Relaxed structures from a DFT study of W(CO)6 adsorbed on hydroxylated monoclinic HfO2(-111), with 2.3 terminal OH, 2.3 bridging OH and 2.3 H2O per nm²

They can include metastable forms and reference structures, such as a clean host or a free molecule. Learned potentials proposed many of the starting structures, and made any amorphous part.

A slab (C6H24Hf36O90W), relaxed in r2SCAN+rVV10 with the first 54 atoms held:
157
Lattice="11.8704 0 0 -4.9449 11.0328 0 0 0 32" pbc="T T F"
H 5.781 0.335 5.001
H 0.175 4.016 5.002
H 6.436 7.677 5
H 2.74 1.61 5.149
H 3.403 8.965 5.148
O 3.085 2.509 5.249
H 2.27 3.106 5.204
H 9.008 5.277 5.155
O -2.521 6.178 5.25
H 8.532 6.772 5.204
O 3.746 9.864 5.249
H 2.93 10.46 5.204
O 6.57 0.337 5.549
O 7.226 7.679 5.548
O 0.965 4.016 5.55
H 7.351 2.435 5.778
H 1.745 6.111 5.779
H -3.86 9.795 5.774
O 7.866 3.129 6.224
O 2.26 6.805 6.224
O -3.345 10.486 6.223
O 10.631 0.476 6.784
O 5.026 4.154 6.785
O -0.58 7.831 6.784
O 4.208 0.469 6.934
O -1.397 4.146 6.936
O 4.867 7.824 6.936
Hf 9.511 2.274 7.338
Hf 3.906 5.952 7.338
Hf -1.699 9.63 7.337
Hf 3.778 2.548 7.42
Hf -1.828 6.225 7.42
Hf 4.438 9.903 7.42
O 8.237 0.675 7.487
O 2.632 4.353 7.487
O -2.974 8.031 7.483
Hf 6.253 0.118 7.598
O 1.75 1.951 7.561
Hf 0.649 3.796 7.598
O 8.016 5.628 7.565
Hf 6.913 7.473 7.598
O 2.41 9.307 7.561
Hf 0.501 0.396 7.899
Hf 6.766 4.074 7.9
Hf 1.161 7.751 7.899
O 5.815 2.093 8.199
O 0.21 5.771 8.199
O 6.476 9.449 8.198
O -0.583 2.231 8.48
O 5.682 5.909 8.48
O 0.077 9.586 8.479
O 8.479 3.11 8.806
O 2.873 6.789 8.806
O -2.731 10.466 8.805
O 3.738 2.846 9.461
O -1.866 6.523 9.459
O 4.397 10.202 9.459
O 6.619 0.16 9.84
O 1.013 3.839 9.842
O 7.278 7.515 9.837
O 0.204 0.294 10.022
O 6.47 3.968 10.022
O 0.865 7.646 10.022
Hf 5.462 1.993 10.36
Hf -0.142 5.67 10.359
Hf 6.12 9.35 10.358
O 4.207 0.413 10.607
Hf -0.267 2.295 10.631
O -1.4 4.091 10.606
Hf 5.999 5.968 10.616
O 4.865 7.768 10.605
Hf 0.395 9.646 10.618
O 9.645 1.682 10.817
Hf 8.512 3.483 10.813
O 4.04 5.359 10.812
Hf 2.904 7.16 10.81
O -1.564 9.038 10.809
Hf -2.702 10.841 10.807
Hf 8.391 0.099 11.04
Hf 2.788 3.777 11.041
Hf -2.818 7.458 11.034
O 1.77 1.806 11.395
O 8.036 5.48 11.394
O 2.431 9.156 11.398
O 7.234 1.938 11.576
O 1.625 5.613 11.579
O -3.98 9.296 11.565
O 4.516 2.922 11.943
O -1.087 6.604 11.94
O 5.17 10.279 11.937
O -0.255 2.648 12.648
O 6.01 6.315 12.628
O 0.411 9.991 12.633
O 3.228 7.214 12.945
O -2.372 10.888 12.937
O 8.842 3.543 12.957
O 2.439 3.676 13.191
O -3.175 7.365 13.171
O 3.085 11.024 13.189
Hf 1.482 1.695 13.519
Hf 7.742 5.381 13.516
Hf 2.142 9.05 13.527
Hf 7.602 1.965 13.801
Hf 1.992 5.638 13.808
Hf -3.617 9.32 13.794
O 0.238 0.132 13.855
O 5.617 1.408 13.918
O 6.504 3.817 13.872
O 0.004 5.084 13.934
O 0.899 7.49 13.873
O 6.266 8.763 13.895
Hf 4.476 3.219 13.976
Hf -1.134 6.908 13.966
Hf 5.129 10.575 13.969
Hf -1.274 3.5 14.145
Hf 4.993 7.175 14.099
Hf -0.611 10.852 14.099
O 9.642 1.597 14.462
O 4.035 5.295 14.494
O -1.575 8.973 14.491
O 3.226 1.615 14.626
O -2.392 5.341 14.607
O 3.882 8.975 14.64
O 0.43 2.619 15.182
O 6.671 6.353 15.191
O 1.047 10.004 15.201
H 0.936 3.305 15.648
H 7.179 7.087 15.587
H 1.564 10.702 15.639
O -3.956 9.039 15.841
O 7.3 1.749 15.86
O 1.673 5.399 15.865
H 11.145 0.463 16.229
H 5.966 2.635 16.205
O 5.127 3.193 16.163
H 0.392 6.3 16.181
O -0.445 6.876 16.169
H 6.626 9.989 16.19
O 5.827 10.605 16.154
H 5.41 4.101 16.338
H -0.129 7.782 16.3
H 8.11 1.705 16.376
H 2.468 5.423 16.404
H -3.165 9.062 16.387
O 10.101 3.66 16.655
C 9.675 4.254 17.545
O 6.003 5.408 18.089
O -2.256 8.113 18.243
C 7.076 5.306 18.469
C -2.475 7.037 18.555
W 8.974 5.141 19.224
C 8.529 3.272 19.936
C -1.002 5.022 20.001
O 8.28 2.229 20.328
O 0.056 4.96 20.426
C 8.305 5.931 21.002
O 7.935 6.349 21.997

A slab (C6H24Hf36O90W), relaxed in r2SCAN+rVV10 with the first 54 atoms held:
157
Lattice="11.8704 0 0 -4.9449 11.0328 0 0 0 32" pbc="T T F"
H 5.781 0.335 5.001
H 0.175 4.016 5.002
H 6.436 7.677 5
H 2.74 1.61 5.149
H 3.403 8.965 5.148
O 3.085 2.509 5.249
H 2.27 3.106 5.204
H 9.008 5.277 5.155
O -2.521 6.178 5.25
H 8.532 6.772 5.204
O 3.746 9.864 5.249
H 2.93 10.46 5.204
O 6.57 0.337 5.549
O 7.226 7.679 5.548
O 0.965 4.016 5.55
H 7.351 2.435 5.778
H 1.745 6.111 5.779
H -3.86 9.795 5.774
O 7.866 3.129 6.224
O 2.26 6.805 6.224
O -3.345 10.486 6.223
O 10.631 0.476 6.784
O 5.026 4.154 6.785
O -0.58 7.831 6.784
O 4.208 0.469 6.934
O -1.397 4.146 6.936
O 4.867 7.824 6.936
Hf 9.511 2.274 7.338
Hf 3.906 5.952 7.338
Hf -1.699 9.63 7.337
Hf 3.778 2.548 7.42
Hf -1.828 6.225 7.42
Hf 4.438 9.903 7.42
O 8.237 0.675 7.487
O 2.632 4.353 7.487
O -2.974 8.031 7.483
Hf 6.253 0.118 7.598
O 1.75 1.951 7.561
Hf 0.649 3.796 7.598
O 8.016 5.628 7.565
Hf 6.913 7.473 7.598
O 2.41 9.307 7.561
Hf 0.501 0.396 7.899
Hf 6.766 4.074 7.9
Hf 1.161 7.751 7.899
O 5.815 2.093 8.199
O 0.21 5.771 8.199
O 6.476 9.449 8.198
O -0.583 2.231 8.48
O 5.682 5.909 8.48
O 0.077 9.586 8.479
O 8.479 3.11 8.806
O 2.873 6.789 8.806
O -2.731 10.466 8.805
O 3.737 2.849 9.459
O -1.866 6.526 9.461
O 4.4 10.2 9.459
O 6.618 0.16 9.837
O 1.014 3.839 9.84
O 7.279 7.518 9.841
O 0.206 0.291 10.022
O 6.469 3.973 10.022
O 0.865 7.646 10.022
Hf 5.46 1.995 10.358
Hf -0.142 5.672 10.36
Hf 6.124 9.348 10.359
O 4.205 0.413 10.602
Hf -0.264 2.292 10.618
O -1.398 4.091 10.605
Hf 5.998 5.973 10.631
O 4.866 7.769 10.605
Hf 0.395 9.647 10.615
O 9.647 1.683 10.811
Hf 8.509 3.487 10.807
O 4.041 5.36 10.818
Hf 2.907 7.161 10.813
O -1.565 9.037 10.813
Hf -2.701 10.839 10.81
Hf 8.393 0.104 11.033
Hf 2.787 3.778 11.04
Hf -2.817 7.455 11.04
O 1.771 1.802 11.398
O 8.036 5.484 11.395
O 2.432 9.159 11.393
O 7.231 1.942 11.565
O 1.629 5.617 11.576
O -3.979 9.291 11.578
O 4.51 2.924 11.938
O -1.089 6.598 11.943
O 5.178 10.281 11.939
O -0.247 2.64 12.633
O 6.012 6.329 12.648
O 0.408 9.997 12.626
O 8.84 3.535 12.937
O -2.375 10.894 12.943
O 3.239 7.222 12.957
O 8.036 0.011 13.17
O 2.426 3.671 13.19
O -3.166 7.355 13.191
Hf 1.484 1.697 13.526
Hf 7.749 5.375 13.519
Hf 2.138 9.061 13.514
Hf 7.595 1.967 13.794
Hf 1.999 5.646 13.803
Hf -3.612 9.317 13.806
O 0.24 0.137 13.869
O 5.608 1.41 13.897
O 6.504 3.811 13.852
O 0.014 5.089 13.923
O 0.899 7.498 13.866
O 6.271 8.764 13.934
Hf 4.47 3.222 13.969
Hf -1.128 6.899 13.977
Hf 5.133 10.588 13.965
Hf -1.27 3.499 14.099
Hf 4.993 7.18 14.145
Hf -0.611 10.855 14.098
O 9.637 1.62 14.489
O 4.039 5.277 14.463
O -1.569 8.976 14.491
O 3.223 1.621 14.64
O 9.493 5.295 14.627
O 3.874 9.021 14.606
O 0.387 2.647 15.202
O 6.696 6.298 15.183
O 1.065 10.03 15.191
H 0.904 3.342 15.643
H 7.202 6.983 15.649
H 1.573 10.761 15.589
O 7.258 1.692 15.841
O 1.7 5.444 15.862
O -3.93 9.08 15.864
H 5.969 2.64 16.189
O 5.169 3.255 16.154
H 5.54 4.146 16.228
H 0.368 6.334 16.207
O -0.47 6.893 16.164
H 6.664 9.982 16.177
O 5.827 10.558 16.165
H 11.088 0.431 16.293
H -0.182 7.803 16.323
H 8.05 1.718 16.385
H 2.511 5.402 16.377
H -3.133 9.104 16.402
O 4.505 7.357 16.662
C 4.096 7.967 17.549
O 0.444 9.145 18.114
O 9.012 0.814 18.216
C 1.519 9.048 18.489
C 3.847 10.772 18.532
W 3.426 8.886 19.225
C 2.976 7.035 19.978
C 5.334 8.764 19.967
O 2.721 6.004 20.398
O 6.401 8.703 20.369
C 2.798 9.715 20.999
O 2.456 10.16 21.993

A slab (C6H24Hf36O90W), relaxed in r2SCAN+rVV10 with the first 54 atoms held:
157
Lattice="11.8704 0 0 -4.9449 11.0328 0 0 0 32" pbc="T T F"
H 5.781 0.335 5.001
H 0.175 4.016 5.002
H 6.436 7.677 5
H 2.74 1.61 5.149
H 3.403 8.965 5.148
O 3.085 2.509 5.249
H 2.27 3.106 5.204
H 9.008 5.277 5.155
O -2.521 6.178 5.25
H 8.532 6.772 5.204
O 3.746 9.864 5.249
H 2.93 10.46 5.204
O 6.57 0.337 5.549
O 7.226 7.679 5.548
O 0.965 4.016 5.55
H 7.351 2.435 5.778
H 1.745 6.111 5.779
H -3.86 9.795 5.774
O 7.866 3.129 6.224
O 2.26 6.805 6.224
O -3.345 10.486 6.223
O 10.631 0.476 6.784
O 5.026 4.154 6.785
O -0.58 7.831 6.784
O 4.208 0.469 6.934
O -1.397 4.146 6.936
O 4.867 7.824 6.936
Hf 9.511 2.274 7.338
Hf 3.906 5.952 7.338
Hf -1.699 9.63 7.337
Hf 3.778 2.548 7.42
Hf -1.828 6.225 7.42
Hf 4.438 9.903 7.42
O 8.237 0.675 7.487
O 2.632 4.353 7.487
O -2.974 8.031 7.483
Hf 6.253 0.118 7.598
O 1.75 1.951 7.561
Hf 0.649 3.796 7.598
O 8.016 5.628 7.565
Hf 6.913 7.473 7.598
O 2.41 9.307 7.561
Hf 0.501 0.396 7.899
Hf 6.766 4.074 7.9
Hf 1.161 7.751 7.899
O 5.815 2.093 8.199
O 0.21 5.771 8.199
O 6.476 9.449 8.198
O -0.583 2.231 8.48
O 5.682 5.909 8.48
O 0.077 9.586 8.479
O 8.479 3.11 8.806
O 2.873 6.789 8.806
O -2.731 10.466 8.805
O 3.739 2.846 9.459
O -1.867 6.524 9.46
O 4.397 10.202 9.46
O 6.619 0.16 9.839
O 1.013 3.841 9.841
O 7.279 7.516 9.838
O 0.204 0.293 10.022
O 6.471 3.969 10.022
O 0.865 7.647 10.021
Hf 5.463 1.993 10.36
Hf -0.144 5.672 10.36
Hf 6.122 9.35 10.358
O 4.207 0.413 10.608
Hf -0.267 2.295 10.629
O -1.4 4.092 10.608
Hf 6.001 5.969 10.617
O 4.866 7.769 10.605
Hf 0.395 9.647 10.619
O 9.645 1.682 10.814
Hf 8.511 3.483 10.813
O 4.041 5.361 10.812
Hf 2.905 7.163 10.809
O -1.565 9.039 10.808
Hf -2.702 10.84 10.807
Hf 8.392 0.1 11.04
Hf 2.789 3.779 11.036
Hf -2.817 7.459 11.037
O 1.771 1.806 11.391
O 8.037 5.48 11.397
O 2.43 9.158 11.399
O 7.234 1.937 11.575
O 1.626 5.616 11.577
O -3.979 9.296 11.569
O 4.517 2.925 11.939
O -1.086 6.611 11.94
O 5.173 10.282 11.94
O -0.257 2.641 12.645
O 6.013 6.318 12.629
O 0.41 9.988 12.635
O 3.227 7.219 12.942
O -2.373 10.89 12.939
O 8.842 3.538 12.955
O 2.438 3.676 13.181
O -3.175 7.363 13.177
O 3.089 11.025 13.19
Hf 1.485 1.697 13.514
Hf 7.744 5.38 13.52
Hf 2.141 9.052 13.528
Hf 7.602 1.963 13.804
Hf 1.988 5.637 13.798
Hf -3.616 9.32 13.802
O 0.241 0.136 13.874
O 5.616 1.41 13.911
O 6.504 3.815 13.863
O 0 5.085 13.914
O 0.903 7.489 13.887
O 6.268 8.764 13.898
Hf 4.475 3.222 13.971
Hf -1.137 6.906 13.971
Hf 5.13 10.574 13.97
Hf -1.277 3.502 14.14
Hf 4.992 7.176 14.098
Hf -0.611 10.854 14.101
O 9.648 1.599 14.474
O 4.028 5.299 14.486
O -1.575 8.976 14.491
O 3.232 1.625 14.623
O -2.388 5.331 14.607
O 3.882 8.978 14.64
O 0.459 2.649 15.172
O 6.651 6.334 15.196
O 1.048 10.008 15.202
H 0.968 3.382 15.567
H 7.166 7.04 15.627
H 1.565 10.707 15.639
O 1.654 5.314 15.848
O -3.957 9.033 15.847
O 7.283 1.73 15.854
H 11.166 0.461 16.184
H 5.971 2.655 16.202
O 5.156 3.249 16.162
H 0.355 6.283 16.192
O -0.449 6.89 16.169
H 6.636 9.983 16.191
O 5.837 10.605 16.165
H 5.501 4.148 16.259
H -0.089 7.781 16.282
H 8.083 1.736 16.387
H 2.451 5.343 16.386
H -3.165 9.064 16.391
O 10.18 3.568 16.724
O 1.917 0.668 17.348
C -1.034 3.195 17.596
C 1.239 1.345 17.967
O 2.154 4.907 18.869
C 1.394 4.059 18.958
W 0.05 2.523 19.164
C 10.588 0.974 19.381
O 9.84 0.123 19.51
C -1.082 3.688 20.411
C 1.098 1.833 20.797
O -1.708 4.341 21.108
O 1.668 1.452 21.709

A slab (C6H24Hf36O90W), relaxed in r2SCAN+rVV10 with the first 54 atoms held:
157
Lattice="11.8704 0 0 -4.9449 11.0328 0 0 0 32" pbc="T T F"
H 5.781 0.335 5.001
H 0.175 4.016 5.002
H 6.436 7.677 5
H 2.74 1.61 5.149
H 3.403 8.965 5.148
O 3.085 2.509 5.249
H 2.27 3.106 5.204
H 9.008 5.277 5.155
O -2.521 6.178 5.25
H 8.532 6.772 5.204
O 3.746 9.864 5.249
H 2.93 10.46 5.204
O 6.57 0.337 5.549
O 7.226 7.679 5.548
O 0.965 4.016 5.55
H 7.351 2.435 5.778
H 1.745 6.111 5.779
H -3.86 9.795 5.774
O 7.866 3.129 6.224
O 2.26 6.805 6.224
O -3.345 10.486 6.223
O 10.631 0.476 6.784
O 5.026 4.154 6.785
O -0.58 7.831 6.784
O 4.208 0.469 6.934
O -1.397 4.146 6.936
O 4.867 7.824 6.936
Hf 9.511 2.274 7.338
Hf 3.906 5.952 7.338
Hf -1.699 9.63 7.337
Hf 3.778 2.548 7.42
Hf -1.828 6.225 7.42
Hf 4.438 9.903 7.42
O 8.237 0.675 7.487
O 2.632 4.353 7.487
O -2.974 8.031 7.483
Hf 6.253 0.118 7.598
O 1.75 1.951 7.561
Hf 0.649 3.796 7.598
O 8.016 5.628 7.565
Hf 6.913 7.473 7.598
O 2.41 9.307 7.561
Hf 0.501 0.396 7.899
Hf 6.766 4.074 7.9
Hf 1.161 7.751 7.899
O 5.815 2.093 8.199
O 0.21 5.771 8.199
O 6.476 9.449 8.198
O -0.583 2.231 8.48
O 5.682 5.909 8.48
O 0.077 9.586 8.479
O 8.479 3.11 8.806
O 2.873 6.789 8.806
O -2.731 10.466 8.805
O 3.737 2.846 9.46
O -1.866 6.524 9.459
O 4.399 10.2 9.46
O 6.619 0.16 9.838
O 1.014 3.838 9.839
O 7.278 7.518 9.841
O 0.206 0.292 10.021
O 6.469 3.971 10.022
O 0.865 7.647 10.022
Hf 5.462 1.994 10.359
Hf -0.142 5.671 10.36
Hf 6.122 9.349 10.36
O 4.206 0.414 10.605
Hf -0.265 2.291 10.619
O -1.398 4.091 10.609
Hf 5.998 5.972 10.63
O 4.865 7.769 10.608
Hf 0.396 9.646 10.617
O 9.646 1.683 10.809
Hf 8.509 3.485 10.808
O 4.04 5.359 10.813
Hf 2.906 7.16 10.813
O -1.565 9.038 10.811
Hf -2.7 10.841 10.809
Hf 8.393 0.103 11.037
Hf 2.787 3.777 11.04
Hf -2.816 7.456 11.036
O 1.77 1.803 11.399
O 8.036 5.483 11.391
O 2.432 9.157 11.398
O 7.231 1.94 11.569
O 1.629 5.614 11.575
O -3.979 9.294 11.577
O 4.514 2.927 11.939
O -1.088 6.603 11.939
O 5.18 10.288 11.941
O -0.25 2.633 12.635
O 6.008 6.317 12.646
O 0.408 9.995 12.629
O 8.837 3.534 12.939
O -2.378 10.896 12.942
O 3.237 7.215 12.955
O 8.035 0.006 13.178
O 2.429 3.67 13.19
O -3.167 7.354 13.181
Hf 1.481 1.696 13.528
Hf 7.751 5.374 13.513
Hf 2.139 9.056 13.521
Hf 7.595 1.964 13.801
Hf 1.997 5.64 13.804
Hf -3.617 9.315 13.798
O 0.243 0.133 13.887
O 5.607 1.408 13.896
O 6.507 3.813 13.876
O 0.011 5.087 13.911
O 0.899 7.492 13.863
O 6.265 8.762 13.913
Hf 4.47 3.218 13.97
Hf -1.129 6.9 13.97
Hf 5.129 10.582 13.971
Hf -1.271 3.499 14.101
Hf 4.988 7.178 14.14
Hf -0.613 10.853 14.097
O 9.635 1.62 14.491
O 4.043 5.276 14.475
O -1.577 8.977 14.486
O 3.222 1.622 14.64
O -2.373 5.303 14.621
O 3.878 9.006 14.609
O 0.388 2.653 15.202
O 6.725 6.327 15.172
O 1.046 10.011 15.195
H 0.905 3.352 15.639
H 7.234 7.062 15.566
H 1.561 10.718 15.626
O 7.252 1.671 15.846
O -3.952 8.99 15.847
O 1.678 5.408 15.855
H 5.975 2.623 16.19
O 5.176 3.246 16.164
H 5.561 4.134 16.186
H 0.366 6.331 16.202
O -0.45 6.925 16.162
H 6.62 9.959 16.193
O 5.817 10.567 16.169
H 11.123 0.425 16.281
H -0.106 7.825 16.261
H 8.044 1.702 16.39
H 2.478 5.416 16.387
H -3.155 9.018 16.386
O 4.583 7.233 16.743
O 8.212 4.323 17.308
C 5.244 6.845 17.604
C 7.532 4.994 17.933
O -3.435 8.549 18.864
C 7.68 7.697 18.952
W 6.347 6.151 19.152
C 5.029 4.589 19.366
O 4.292 3.729 19.495
C 5.223 7.287 20.434
C 7.422 5.445 20.759
O 4.603 7.921 21.153
O 8.011 5.054 21.655
